Relaxed structures from a DFT study of an adlayer of atomic O on Al/Rh-terminated RhAl(110)

They can include metastable forms and reference structures, such as a clean host or a free molecule. Learned potentials proposed many of the starting structures, and made any amorphous part.

A slab (Al32O9Rh32), relaxed in rev-vdW-DF2 with the first 32 atoms held:
73
Lattice="10.3569 0 0 -3.4523 9.7646 0 0 0 22.5" pbc="T T F"
Rh 0.863 1.221 6
Al 3.452 1.221 6
Rh 6.042 1.221 6
Al 8.631 1.221 6
Al 0 3.662 6
Rh 2.589 3.662 6
Al 5.178 3.662 6
Rh 7.768 3.662 6
Rh -0.863 6.103 6
Al 1.726 6.103 6
Rh 4.315 6.103 6
Al 6.905 6.103 6
Al -1.726 8.544 6
Rh 0.863 8.544 6
Al 3.452 8.544 6
Rh 6.042 8.544 6
Al 0 0 8.114
Rh 2.589 0 8.114
Al 5.178 0 8.114
Rh 7.768 0 8.114
Rh -0.863 2.441 8.114
Al 1.726 2.441 8.114
Rh 4.315 2.441 8.114
Al 6.905 2.441 8.114
Al -1.726 4.882 8.114
Rh 0.863 4.882 8.114
Al 3.452 4.882 8.114
Rh 6.042 4.882 8.114
Rh -2.589 7.324 8.114
Al 0 7.324 8.114
Rh 2.589 7.324 8.114
Al 5.179 7.324 8.114
Rh 0.871 1.194 10.216
Al 3.457 1.217 10.2
Rh 6.046 1.223 10.191
Al 8.633 1.25 10.213
Al 0.006 3.658 10.187
Rh 2.617 3.663 10.216
Al 5.187 3.671 10.183
Rh 7.757 3.663 10.219
Rh -0.868 6.112 10.219
Al 1.699 6.09 10.213
Rh 4.314 6.114 10.187
Al 6.904 6.104 10.212
Al -1.732 8.533 10.183
Rh 0.862 8.539 10.191
Rh 6.031 8.542 10.187
Al 3.435 8.556 10.198
Rh 7.778 0.029 12.128
Rh 4.386 2.429 12.101
Rh 5.987 4.917 12.132
Rh 2.566 7.304 12.128
Rh 7.717 7.363 12.132
Rh -0.828 9.703 12.101
Rh -0.798 2.482 12.205
Rh 0.847 4.807 12.205
Al 0.02 0.075 12.625
Al 3.388 4.838 12.625
Al 5.159 7.337 12.592
Al 1.774 9.731 12.566
Al 1.834 2.365 12.694
Al 7.039 2.515 12.823
Al -0.025 7.172 12.823
O 5.859 1.36 13.485
O -0.613 4.095 13.467
Al 8.327 5.097 13.489
O 4.05 6.257 13.488
O 0.67 8.669 13.485
O 5.807 8.743 13.488
O 1.241 0.944 13.582
O 2.976 3.397 13.582
O 6.994 4.017 13.811
O -1.456 6.714 13.811

A slab (Al32O9Rh32), relaxed in rev-vdW-DF2 with the first 32 atoms held:
73
Lattice="10.3569 0 0 -3.4523 9.7646 0 0 0 22.5" pbc="T T F"
Rh 0.863 1.221 6
Al 3.452 1.221 6
Rh 6.042 1.221 6
Al 8.631 1.221 6
Al 0 3.662 6
Rh 2.589 3.662 6
Al 5.178 3.662 6
Rh 7.768 3.662 6
Rh -0.863 6.103 6
Al 1.726 6.103 6
Rh 4.315 6.103 6
Al 6.905 6.103 6
Al -1.726 8.544 6
Rh 0.863 8.544 6
Al 3.452 8.544 6
Rh 6.042 8.544 6
Al 0 0 8.114
Rh 2.589 0 8.114
Al 5.178 0 8.114
Rh 7.768 0 8.114
Rh -0.863 2.441 8.114
Al 1.726 2.441 8.114
Rh 4.315 2.441 8.114
Al 6.905 2.441 8.114
Al -1.726 4.882 8.114
Rh 0.863 4.882 8.114
Al 3.452 4.882 8.114
Rh 6.042 4.882 8.114
Rh -2.589 7.324 8.114
Al 0 7.324 8.114
Rh 2.589 7.324 8.114
Al 5.179 7.324 8.114
Rh 0.868 1.221 10.204
Al 3.453 1.224 10.226
Rh 6.027 1.245 10.174
Al 8.631 1.214 10.197
Al 0 3.661 10.205
Rh 2.589 3.662 10.218
Al 5.179 3.662 10.234
Rh 7.768 3.662 10.219
Rh -0.868 6.103 10.203
Al 1.726 6.108 10.195
Rh 4.33 6.08 10.173
Al 6.905 6.1 10.226
Al -1.726 8.545 10.232
Al 3.453 8.544 10.163
Rh 6.072 8.534 10.181
Rh 0.833 8.554 10.18
Rh 9.495 2.416 12.126
Rh 0.86 4.907 12.124
Rh 2.609 7.356 12.075
Rh 4.293 9.73 12.078
Rh 2.593 0.017 12.155
Rh 4.315 2.429 12.161
Rh 6.039 4.899 12.161
Rh 7.765 7.306 12.155
Al 6.886 2.371 12.645
Al 1.74 2.459 12.591
Al 3.467 4.949 12.639
Al 8.615 4.864 12.593
Al 0.069 7.394 12.636
Al 6.832 9.692 12.641
O 0.72 1.291 13.48
O 7.985 3.471 13.521
O 2.371 3.85 13.521
O -0.711 6.025 13.48
O 5.663 1.495 13.633
O 4.681 5.844 13.622
Al 4.815 7.596 13.64
Al 2.097 9.506 13.641
O 6.438 8.261 13.66
O 0.483 8.82 13.651
O 3.461 8.558 14.253

A slab (Al32O10Rh32), relaxed in rev-vdW-DF2 with the first 32 atoms held:
74
Lattice="10.3569 0 0 -3.4523 9.7646 0 0 0 22.5" pbc="T T F"
Rh 0.863 1.221 6
Al 3.452 1.221 6
Rh 6.042 1.221 6
Al 8.631 1.221 6
Al 0 3.662 6
Rh 2.589 3.662 6
Al 5.178 3.662 6
Rh 7.768 3.662 6
Rh -0.863 6.103 6
Al 1.726 6.103 6
Rh 4.315 6.103 6
Al 6.905 6.103 6
Al -1.726 8.544 6
Rh 0.863 8.544 6
Al 3.452 8.544 6
Rh 6.042 8.544 6
Al 0 0 8.114
Rh 2.589 0 8.114
Al 5.178 0 8.114
Rh 7.768 0 8.114
Rh -0.863 2.441 8.114
Al 1.726 2.441 8.114
Rh 4.315 2.441 8.114
Al 6.905 2.441 8.114
Al -1.726 4.882 8.114
Rh 0.863 4.882 8.114
Al 3.452 4.882 8.114
Rh 6.042 4.882 8.114
Rh -2.589 7.324 8.114
Al 0 7.324 8.114
Rh 2.589 7.324 8.114
Al 5.179 7.324 8.114
Rh 0.87 1.216 10.159
Al 3.452 1.22 10.211
Rh 6.035 1.226 10.159
Al 8.631 1.221 10.167
Al 0.011 3.689 10.22
Rh 2.62 3.653 10.191
Rh 7.771 3.654 10.188
Rh -0.889 6.131 10.183
Al 1.726 6.103 10.18
Rh 4.34 6.075 10.184
Al 6.904 6.103 10.221
Al 3.442 8.517 10.22
Rh 0.832 8.552 10.191
Rh 6.038 8.552 10.188
Al 5.192 3.657 10.263
Al -1.74 8.55 10.263
Rh 7.731 0.039 12.086
Rh 2.571 0.076 12.134
Rh -0.827 2.404 12.085
Rh 4.333 2.367 12.133
Rh 0.897 4.935 12.126
Rh 6.098 4.9 12.147
Rh 2.555 7.273 12.127
Rh 7.712 7.307 12.147
Al 6.939 2.519 12.546
Al 6.869 9.687 12.546
Al 3.494 4.789 12.71
Al -0.041 7.42 12.711
O 0.791 1.247 13.446
O 6.119 1.192 13.447
O 7.646 3.798 13.586
O 4.718 5.75 13.626
O -1.264 6.456 13.626
O 6.164 8.408 13.588
Al 1.347 2.898 13.657
O 3.051 3.308 13.663
Al -1.219 4.703 13.669
Al 4.673 7.503 13.669
O 0.401 8.899 13.667
Al 2.106 9.308 13.659
O 0.235 4.037 14.399
O 3.218 8.167 14.399

A slab (Al32O10Rh32), relaxed in rev-vdW-DF2 with the first 32 atoms held:
74
Lattice="10.3569 0 0 -3.4523 9.7646 0 0 0 22.5" pbc="T T F"
Rh 0.863 1.221 6
Al 3.452 1.221 6
Rh 6.042 1.221 6
Al 8.631 1.221 6
Al 0 3.662 6
Rh 2.589 3.662 6
Al 5.178 3.662 6
Rh 7.768 3.662 6
Rh -0.863 6.103 6
Al 1.726 6.103 6
Rh 4.315 6.103 6
Al 6.905 6.103 6
Al -1.726 8.544 6
Rh 0.863 8.544 6
Al 3.452 8.544 6
Rh 6.042 8.544 6
Al 0 0 8.114
Rh 2.589 0 8.114
Al 5.178 0 8.114
Rh 7.768 0 8.114
Rh -0.863 2.441 8.114
Al 1.726 2.441 8.114
Rh 4.315 2.441 8.114
Al 6.905 2.441 8.114
Al -1.726 4.882 8.114
Rh 0.863 4.882 8.114
Al 3.452 4.882 8.114
Rh 6.042 4.882 8.114
Rh -2.589 7.324 8.114
Al 0 7.324 8.114
Rh 2.589 7.324 8.114
Al 5.179 7.324 8.114
Rh 0.863 8.544 10.107
Rh 6.042 8.544 10.107
Rh 0.892 1.227 10.22
Al 3.479 1.237 10.19
Rh 6.071 1.228 10.22
Al 8.659 1.237 10.19
Al 0 3.662 10.226
Rh 2.59 3.662 10.189
Al 5.178 3.662 10.226
Rh 7.768 3.662 10.189
Rh -0.892 6.096 10.22
Al 1.699 6.087 10.19
Rh 4.286 6.096 10.22
Al 6.878 6.087 10.19
Al -1.726 8.544 10.269
Al 3.453 8.544 10.269
Rh 4.306 2.431 12.139
Rh 9.484 2.431 12.138
Rh 0.874 4.892 12.138
Rh 6.052 4.892 12.138
Rh 2.415 7.347 12.113
Rh 7.594 7.348 12.114
Rh -0.689 9.74 12.114
Rh 4.491 9.741 12.113
Al 1.682 2.317 12.578
Al 6.862 2.318 12.577
Al -1.681 5.007 12.578
Al 3.496 5.006 12.577
O 2.586 3.664 13.362
O 7.767 3.663 13.361
O 0.864 8.544 13.355
O 6.042 8.544 13.355
O 0.506 1.482 13.658
O 5.685 1.481 13.656
O -0.506 5.843 13.658
O 4.672 5.843 13.657
Al -0.602 7.592 13.688
Al 4.577 7.592 13.687
Al -2.849 9.497 13.687
Al 2.329 9.497 13.687
O -1.726 8.545 14.617
O 3.454 8.546 14.617

A slab (Al32O10Rh32), relaxed in rev-vdW-DF2 with the first 32 atoms held:
74
Lattice="10.3569 0 0 -3.4523 9.7646 0 0 0 22.5" pbc="T T F"
Rh 0.863 1.221 6
Al 3.452 1.221 6
Rh 6.042 1.221 6
Al 8.631 1.221 6
Al 0 3.662 6
Rh 2.589 3.662 6
Al 5.178 3.662 6
Rh 7.768 3.662 6
Rh -0.863 6.103 6
Al 1.726 6.103 6
Rh 4.315 6.103 6
Al 6.905 6.103 6
Al -1.726 8.544 6
Rh 0.863 8.544 6
Al 3.452 8.544 6
Rh 6.042 8.544 6
Al 0 0 8.114
Rh 2.589 0 8.114
Al 5.178 0 8.114
Rh 7.768 0 8.114
Rh -0.863 2.441 8.114
Al 1.726 2.441 8.114
Rh 4.315 2.441 8.114
Al 6.905 2.441 8.114
Al -1.726 4.882 8.114
Rh 0.863 4.882 8.114
Al 3.452 4.882 8.114
Rh 6.042 4.882 8.114
Rh -2.589 7.324 8.114
Al 0 7.324 8.114
Rh 2.589 7.324 8.114
Al 5.179 7.324 8.114
Al 3.453 1.221 10.201
Rh 6.059 1.206 10.224
Rh 0.851 1.263 10.184
Al 5.166 3.644 10.182
Rh 7.765 3.636 10.177
Al -0.015 3.683 10.245
Rh 2.57 3.673 10.224
Rh -0.861 6.104 10.156
Rh 4.292 6.092 10.176
Al 6.892 6.085 10.192
Rh 0.907 8.546 10.183
Al 3.478 8.537 10.245
Rh 6.042 8.547 10.156
Al -1.709 8.569 10.166
Al 8.647 1.208 10.254
Al 1.709 6.114 10.254
Rh -2.578 7.339 12.027
Rh 4.311 2.435 12.125
Rh 9.47 2.476 12.145
Rh 6.02 4.853 12.079
Rh 2.631 7.312 12.145
Rh -0.876 9.746 12.094
Rh 0.766 4.951 12.175
Rh 4.413 9.696 12.175
Al 1.663 2.409 12.63
Al 6.926 2.382 12.57
Al 3.388 4.882 12.57
Al 1.717 9.694 12.63
O 5.772 1.375 13.498
O 2.825 3.459 13.499
O 7.976 3.477 13.534
O 4.074 6.238 13.532
Al -0.306 7.693 13.618
Al -3.002 9.599 13.618
O 0.452 1.585 13.679
Al 8.162 5.214 13.676
O -0.581 5.945 13.683
Al 5.648 6.992 13.675
O 1.345 8.278 13.68
O 5.798 8.757 13.684
O -1.548 8.796 14.233
O 6.896 6.091 14.492

A slab (Al32O10Rh32), relaxed in rev-vdW-DF2 with the first 32 atoms held:
74
Lattice="10.3569 0 0 -3.4523 9.7646 0 0 0 22.5" pbc="T T F"
Rh 0.863 1.221 6
Al 3.452 1.221 6
Rh 6.042 1.221 6
Al 8.631 1.221 6
Al 0 3.662 6
Rh 2.589 3.662 6
Al 5.178 3.662 6
Rh 7.768 3.662 6
Rh -0.863 6.103 6
Al 1.726 6.103 6
Rh 4.315 6.103 6
Al 6.905 6.103 6
Al -1.726 8.544 6
Rh 0.863 8.544 6
Al 3.452 8.544 6
Rh 6.042 8.544 6
Al 0 0 8.114
Rh 2.589 0 8.114
Al 5.178 0 8.114
Rh 7.768 0 8.114
Rh -0.863 2.441 8.114
Al 1.726 2.441 8.114
Rh 4.315 2.441 8.114
Al 6.905 2.441 8.114
Al -1.726 4.882 8.114
Rh 0.863 4.882 8.114
Al 3.452 4.882 8.114
Rh 6.042 4.882 8.114
Rh -2.589 7.324 8.114
Al 0 7.324 8.114
Rh 2.589 7.324 8.114
Al 5.179 7.324 8.114
Rh 2.61 3.647 10.144
Rh 7.747 3.676 10.144
Rh 6.062 8.529 10.144
Rh 0.842 8.559 10.144
Rh 0.855 1.212 10.219
Al 3.451 1.221 10.205
Rh 6.049 1.23 10.219
Al 8.63 1.22 10.169
Al 0 3.662 10.228
Rh -0.855 6.112 10.219
Al 1.726 6.103 10.169
Rh 4.308 6.094 10.219
Al 6.904 6.103 10.205
Al 3.452 8.544 10.229
Al 5.178 3.662 10.256
Al -1.726 8.544 10.256
Rh 2.669 0.007 12.128
Rh 4.236 2.435 12.128
Rh 9.394 2.459 12.115
Rh 0.963 4.864 12.115
Rh 6.121 4.889 12.128
Rh 2.49 7.342 12.116
Rh 7.689 7.316 12.128
Rh 4.415 9.746 12.115
Al 0.168 0.163 12.601
Al 6.737 2.281 12.6
Al 3.621 5.044 12.601
Al -0.167 7.162 12.6
O 0.794 8.497 13.349
O 6.112 8.593 13.35
O 7.7 3.613 13.351
O 2.658 3.712 13.351
O 1.309 1.015 13.701
O 5.597 1.428 13.701
Al 1.213 2.763 13.735
Al -1.213 4.563 13.735
O 4.763 5.894 13.701
O -1.308 6.31 13.701
Al 4.668 7.642 13.731
Al 2.239 9.445 13.731
O 0 3.663 14.606
O 3.453 8.543 14.599

A slab (Al32O12Rh32), relaxed in rev-vdW-DF2 with the first 32 atoms held:
76
Lattice="10.3569 0 0 -3.4523 9.7646 0 0 0 22.5" pbc="T T F"
Rh 0.863 1.221 6
Al 3.452 1.221 6
Rh 6.042 1.221 6
Al 8.631 1.221 6
Al 0 3.662 6
Rh 2.589 3.662 6
Al 5.178 3.662 6
Rh 7.768 3.662 6
Rh -0.863 6.103 6
Al 1.726 6.103 6
Rh 4.315 6.103 6
Al 6.905 6.103 6
Al -1.726 8.544 6
Rh 0.863 8.544 6
Al 3.452 8.544 6
Rh 6.042 8.544 6
Al 0 0 8.114
Rh 2.589 0 8.114
Al 5.178 0 8.114
Rh 7.768 0 8.114
Rh -0.863 2.441 8.114
Al 1.726 2.441 8.114
Rh 4.315 2.441 8.114
Al 6.905 2.441 8.114
Al -1.726 4.882 8.114
Rh 0.863 4.882 8.114
Al 3.452 4.882 8.114
Rh 6.042 4.882 8.114
Rh -2.589 7.324 8.114
Al 0 7.324 8.114
Rh 2.589 7.324 8.114
Al 5.179 7.324 8.114
Al 0.053 3.701 10.079
Al 1.729 6.101 10.125
Al 3.433 8.481 10.079
Rh 0.848 1.211 10.213
Al 3.455 1.223 10.248
Rh 6.05 1.234 10.186
Rh 2.638 3.634 10.196
Rh 7.758 3.649 10.186
Rh -0.892 6.128 10.196
Rh 4.358 6.067 10.196
Al 6.904 6.1 10.248
Rh 0.83 8.563 10.196
Rh 6.045 8.561 10.213
Al 8.625 1.225 10.272
Al 5.191 3.653 10.324
Al -1.746 8.558 10.277
Rh -0.691 2.795 12.074
Rh 0.884 4.946 12.068
Rh 2.536 7.282 12.067
Rh 4.039 9.484 12.074
Rh 2.565 0.06 12.163
Rh 4.389 2.323 12.203
Rh 6.177 4.852 12.203
Rh 7.703 7.326 12.163
Al -0.131 7.416 12.649
Al 10.16 0.139 12.835
Al 7.102 2.301 12.922
O 8.643 1.212 13.076
Al 3.84 4.608 13.245
O 2.401 5.626 13.19
O 1.158 1.003 13.597
O 6.345 8.338 13.597
O 5.787 1.372 13.693
O 7.54 3.851 13.693
O -1.188 6.392 13.68
O 0.482 8.754 13.68
Al 1.461 2.722 13.754
Al -1.263 4.663 13.774
Al 4.825 7.48 13.754
Al 2.086 9.401 13.774
O 3.151 3.118 13.924
O 5.015 5.755 13.924
O 0.072 3.65 14.331
O 3.488 8.48 14.331

A slab (Al32O12Rh32), relaxed in rev-vdW-DF2 with the first 32 atoms held:
76
Lattice="10.3569 0 0 -3.4523 9.7646 0 0 0 22.5" pbc="T T F"
Rh 0.863 1.221 6
Al 3.452 1.221 6
Rh 6.042 1.221 6
Al 8.631 1.221 6
Al 0 3.662 6
Rh 2.589 3.662 6
Al 5.178 3.662 6
Rh 7.768 3.662 6
Rh -0.863 6.103 6
Al 1.726 6.103 6
Rh 4.315 6.103 6
Al 6.905 6.103 6
Al -1.726 8.544 6
Rh 0.863 8.544 6
Al 3.452 8.544 6
Rh 6.042 8.544 6
Al 0 0 8.114
Rh 2.589 0 8.114
Al 5.178 0 8.114
Rh 7.768 0 8.114
Rh -0.863 2.441 8.114
Al 1.726 2.441 8.114
Rh 4.315 2.441 8.114
Al 6.905 2.441 8.114
Al -1.726 4.882 8.114
Rh 0.863 4.882 8.114
Al 3.452 4.882 8.114
Rh 6.042 4.882 8.114
Rh -2.589 7.324 8.114
Al 0 7.324 8.114
Rh 2.589 7.324 8.114
Al 5.179 7.324 8.114
Al 8.59 1.163 10.104
Al 1.767 6.149 10.102
Al 3.452 8.561 10.14
Rh 0.871 1.243 10.204
Rh 6.012 1.241 10.218
Rh 2.572 3.666 10.189
Rh 7.777 3.66 10.238
Rh -0.867 6.095 10.168
Rh 4.339 6.095 10.179
Al 6.926 6.076 10.213
Al -1.709 8.546 10.215
Rh 6.048 8.521 10.23
Rh 0.823 8.578 10.182
Al 3.459 1.238 10.269
Al -0.004 3.657 10.275
Al 5.173 3.658 10.26
Rh 9.278 2.062 12.136
Rh 0.954 5.217 12.073
Rh -2.514 7.28 12.103
Rh 2.578 7.447 12.066
Rh 2.529 0.031 12.158
Rh 4.169 2.569 12.198
Rh 6.025 4.907 12.152
Rh 4.268 9.7 12.242
Al 5.222 7.275 12.632
Al 6.946 9.633 12.658
Al 1.37 2.669 12.857
Al -1.643 4.803 12.983
O -0.186 3.716 13.15
O 2.67 9.049 13.29
Al 4.724 0.334 13.471
O 1.081 1.049 13.527
O 7.829 1.541 13.45
Al 6.522 2.702 13.504
O -1.098 6.386 13.532
O 2.714 3.585 13.572
O 4.619 5.915 13.624
O 6.401 8.225 13.578
O 7.286 4.232 13.837
Al 3 5.306 13.752
Al 0.416 7.245 13.78
O 0.074 8.941 14.005
O 5.112 1.902 14.14
O 1.681 6.219 14.442

A slab (Al32O12Rh32), relaxed in rev-vdW-DF2 with the first 32 atoms held:
76
Lattice="10.3569 0 0 -3.4523 9.7646 0 0 0 22.5" pbc="T T F"
Rh 0.863 1.221 6
Al 3.452 1.221 6
Rh 6.042 1.221 6
Al 8.631 1.221 6
Al 0 3.662 6
Rh 2.589 3.662 6
Al 5.178 3.662 6
Rh 7.768 3.662 6
Rh -0.863 6.103 6
Al 1.726 6.103 6
Rh 4.315 6.103 6
Al 6.905 6.103 6
Al -1.726 8.544 6
Rh 0.863 8.544 6
Al 3.452 8.544 6
Rh 6.042 8.544 6
Al 0 0 8.114
Rh 2.589 0 8.114
Al 5.178 0 8.114
Rh 7.768 0 8.114
Rh -0.863 2.441 8.114
Al 1.726 2.441 8.114
Rh 4.315 2.441 8.114
Al 6.905 2.441 8.114
Al -1.726 4.882 8.114
Rh 0.863 4.882 8.114
Al 3.452 4.882 8.114
Rh 6.042 4.882 8.114
Rh -2.589 7.324 8.114
Al 0 7.324 8.114
Rh 2.589 7.324 8.114
Al 5.179 7.324 8.114
Al 8.586 1.169 10.097
Al 1.76 6.162 10.097
Rh 0.863 1.235 10.191
Al 3.455 1.219 10.221
Rh 6.014 1.233 10.213
Al 5.189 3.645 10.227
Rh 2.576 3.657 10.191
Rh 7.78 3.657 10.215
Rh -0.854 6.093 10.215
Rh 4.325 6.113 10.229
Al 6.936 6.08 10.174
Al -1.707 8.54 10.227
Rh 6.035 8.532 10.229
Rh 0.842 8.566 10.213
Al 3.425 8.563 10.154
Al 0 3.662 10.284
Rh 9.259 2.11 12.119
Rh 6.068 4.898 12.115
Rh 1.097 5.214 12.119
Rh 7.762 7.293 12.115
Rh 2.525 0.071 12.167
Rh 4.227 2.478 12.167
Rh 2.597 7.435 12.264
Rh 4.212 9.72 12.265
Al 3.533 4.897 12.611
Al 6.917 9.683 12.611
Al 5.199 7.309 12.664
Al 1.328 2.722 12.851
Al -1.672 4.843 13.087
O -0.202 3.805 13.171
O 2.721 9.061 13.421
O 1.028 1.103 13.49
O 7.88 1.52 13.474
Al 6.537 2.65 13.46
O 2.754 3.545 13.49
O 1.194 6.711 13.473
Al -0.32 7.6 13.46
Al 4.744 0.307 13.621
O 4.643 5.888 13.567
O 6.353 8.306 13.567
O 7.245 4.182 13.817
O -1.528 6.422 13.817
O 5.14 1.899 14.158
O -0.078 9.168 14.157

A slab (Al32O12Rh32), relaxed in rev-vdW-DF2 with the first 32 atoms held:
76
Lattice="10.3569 0 0 -3.4523 9.7646 0 0 0 22.5" pbc="T T F"
Rh 0.863 1.221 6
Al 3.452 1.221 6
Rh 6.042 1.221 6
Al 8.631 1.221 6
Al 0 3.662 6
Rh 2.589 3.662 6
Al 5.178 3.662 6
Rh 7.768 3.662 6
Rh -0.863 6.103 6
Al 1.726 6.103 6
Rh 4.315 6.103 6
Al 6.905 6.103 6
Al -1.726 8.544 6
Rh 0.863 8.544 6
Al 3.452 8.544 6
Rh 6.042 8.544 6
Al 0 0 8.114
Rh 2.589 0 8.114
Al 5.178 0 8.114
Rh 7.768 0 8.114
Rh -0.863 2.441 8.114
Al 1.726 2.441 8.114
Rh 4.315 2.441 8.114
Al 6.905 2.441 8.114
Al -1.726 4.882 8.114
Rh 0.863 4.882 8.114
Al 3.452 4.882 8.114
Rh 6.042 4.882 8.114
Rh -2.589 7.324 8.114
Al 0 7.324 8.114
Rh 2.589 7.324 8.114
Al 5.179 7.324 8.114
Al 8.671 1.254 10.084
Al 1.72 6.061 10.084
Rh 0.899 1.211 10.201
Al 3.47 1.221 10.236
Rh 6.03 1.227 10.237
Al -0.017 3.641 10.174
Rh 2.604 3.639 10.161
Rh 7.735 3.69 10.202
Rh -0.899 6.116 10.161
Rh 4.322 6.122 10.198
Al 6.907 6.104 10.234
Rh 6.023 8.518 10.213
Rh 0.871 8.565 10.174
Al 5.173 3.673 10.298
Al -1.707 8.533 10.27
Al 3.437 8.54 10.279
Rh 0.797 4.918 12.014
Rh 7.986 0.276 12.117
Rh 2.25 7.138 12.111
Rh 9.458 2.398 12.17
Rh 4.211 2.482 12.169
Rh 5.978 4.993 12.166
Rh 7.778 7.289 12.151
Rh -0.787 9.761 12.156
Al -3.268 9.723 12.611
Al 4.863 7.57 12.873
Al 1.798 9.736 13.112
O 3.31 8.68 13.2
Al 6.557 2.727 13.331
Al 1.365 2.685 13.364
O 8.025 1.766 13.458
Al -1.541 4.719 13.494
O 6.308 8.384 13.502
O 1.256 0.963 13.634
O 4.629 5.981 13.633
O 2.869 3.503 13.744
Al 3.051 5.235 13.677
O 5.337 1.572 13.835
O -0.097 3.687 13.834
O -1.243 6.406 13.818
Al 0.33 7.13 13.773
O 0.423 8.869 13.801
O 7.178 4.275 13.9
O 1.791 6.292 14.31

A slab (Al32O14Rh32), relaxed in rev-vdW-DF2 with the first 32 atoms held:
78
Lattice="10.3569 0 0 -3.4523 9.7646 0 0 0 22.5" pbc="T T F"
Rh 0.863 1.221 6
Al 3.452 1.221 6
Rh 6.042 1.221 6
Al 8.631 1.221 6
Al 0 3.662 6
Rh 2.589 3.662 6
Al 5.178 3.662 6
Rh 7.768 3.662 6
Rh -0.863 6.103 6
Al 1.726 6.103 6
Rh 4.315 6.103 6
Al 6.905 6.103 6
Al -1.726 8.544 6
Rh 0.863 8.544 6
Al 3.452 8.544 6
Rh 6.042 8.544 6
Al 0 0 8.114
Rh 2.589 0 8.114
Al 5.178 0 8.114
Rh 7.768 0 8.114
Rh -0.863 2.441 8.114
Al 1.726 2.441 8.114
Rh 4.315 2.441 8.114
Al 6.905 2.441 8.114
Al -1.726 4.882 8.114
Rh 0.863 4.882 8.114
Al 3.452 4.882 8.114
Rh 6.042 4.882 8.114
Rh -2.589 7.324 8.114
Al 0 7.324 8.114
Rh 2.589 7.324 8.114
Al 5.179 7.324 8.114
Al 0.046 3.687 10.119
Al 1.741 6.084 10.115
Rh 4.395 6.099 10.146
Al 3.426 8.514 10.067
Rh 0.833 1.24 10.245
Al 3.421 1.182 10.172
Rh 2.606 3.599 10.159
Rh 7.757 3.679 10.194
Rh -0.872 6.13 10.223
Al 6.907 6.122 10.25
Rh 0.848 8.545 10.215
Al -1.729 8.564 10.207
Rh 6.073 8.59 10.171
Rh 6.053 1.225 10.263
Al 8.614 1.227 10.294
Al 5.15 3.655 10.474
Rh 2.651 7.218 12.036
Rh 2.524 0.005 12.15
Rh -0.762 2.792 12.14
Rh 0.992 4.886 12.059
Rh 4.16 9.319 12.105
Rh 4.234 1.995 12.228
Rh 7.728 7.417 12.183
O 4.98 3.912 12.357
Rh 6.622 5.028 12.476
Al -0.104 7.386 12.669
Al 7.142 1.926 12.926
Al 6.766 9.747 12.927
O 2.647 5.517 13.01
O 8.767 1.057 13.099
O 7.789 3.508 13.445
O 7.928 5.973 13.572
O 0.422 8.789 13.643
O 1.213 0.786 13.726
Al 3.897 4.515 13.691
O 0.094 5.968 13.699
O 6.161 8.247 13.654
O 5.763 1.295 13.815
Al -1.136 4.697 13.817
Al 2.063 9.325 13.797
Al 1.438 2.509 13.857
O 3.081 3 14.072
Al 4.738 7.36 14.144
O -0.032 3.336 14.285
O 4.884 5.69 14.518
O 3.359 8.372 14.475

A slab (Al32O14Rh32), relaxed in rev-vdW-DF2 with the first 32 atoms held:
78
Lattice="10.3569 0 0 -3.4523 9.7646 0 0 0 22.5" pbc="T T F"
Rh 0.863 1.221 6
Al 3.452 1.221 6
Rh 6.042 1.221 6
Al 8.631 1.221 6
Al 0 3.662 6
Rh 2.589 3.662 6
Al 5.178 3.662 6
Rh 7.768 3.662 6
Rh -0.863 6.103 6
Al 1.726 6.103 6
Rh 4.315 6.103 6
Al 6.905 6.103 6
Al -1.726 8.544 6
Rh 0.863 8.544 6
Al 3.452 8.544 6
Rh 6.042 8.544 6
Al 0 0 8.114
Rh 2.589 0 8.114
Al 5.178 0 8.114
Rh 7.768 0 8.114
Rh -0.863 2.441 8.114
Al 1.726 2.441 8.114
Rh 4.315 2.441 8.114
Al 6.905 2.441 8.114
Al -1.726 4.882 8.114
Rh 0.863 4.882 8.114
Al 3.452 4.882 8.114
Rh 6.042 4.882 8.114
Rh -2.589 7.324 8.114
Al 0 7.324 8.114
Rh 2.589 7.324 8.114
Al 5.179 7.324 8.114
Rh -0.835 6.099 10.137
Al 6.966 6.15 10.144
Rh 0.867 1.238 10.195
Al 3.423 1.17 10.199
Rh 5.991 1.196 10.176
Al 8.607 1.212 10.15
Al -0.023 3.643 10.212
Rh 2.565 3.645 10.16
Rh 7.761 3.71 10.159
Al 1.772 6.116 10.21
Rh 4.346 6.106 10.173
Al -1.747 8.545 10.226
Rh 0.829 8.537 10.227
Al 3.451 8.558 10.157
Rh 6.047 8.541 10.259
Al 5.151 3.653 10.358
Rh 9.373 2.367 12.113
Rh 0.883 4.881 12.057
Rh 2.734 7.357 12.12
Rh 7.723 0.015 12.157
Rh 3.773 2.35 12.225
O 5.39 3.602 12.208
Rh 6.087 5.463 12.2
Rh -2.286 7.153 12.177
Rh -1.01 9.756 12.19
O 7.719 1.827 13.112
O -0.778 6.01 13.299
O 2.714 9.02 13.259
Al 4.722 0.223 13.44
Al 6.362 2.847 13.543
Al -3.13 9.259 13.61
Al 1.061 2.698 13.737
O 2.482 3.749 13.659
O 5.466 9.044 13.728
Al -1.448 4.425 13.76
Al 0.558 7.108 13.756
O 1.226 0.956 13.871
Al 5.652 7.278 13.87
O 0.059 8.788 13.896
O 7.18 4.358 13.997
Al 2.859 5.443 14.044
O 5.04 1.808 14.097
O 4.476 6.056 14.192
O 7.393 7.58 14.234
O -0.323 3.369 14.546
O 1.617 6.315 14.857
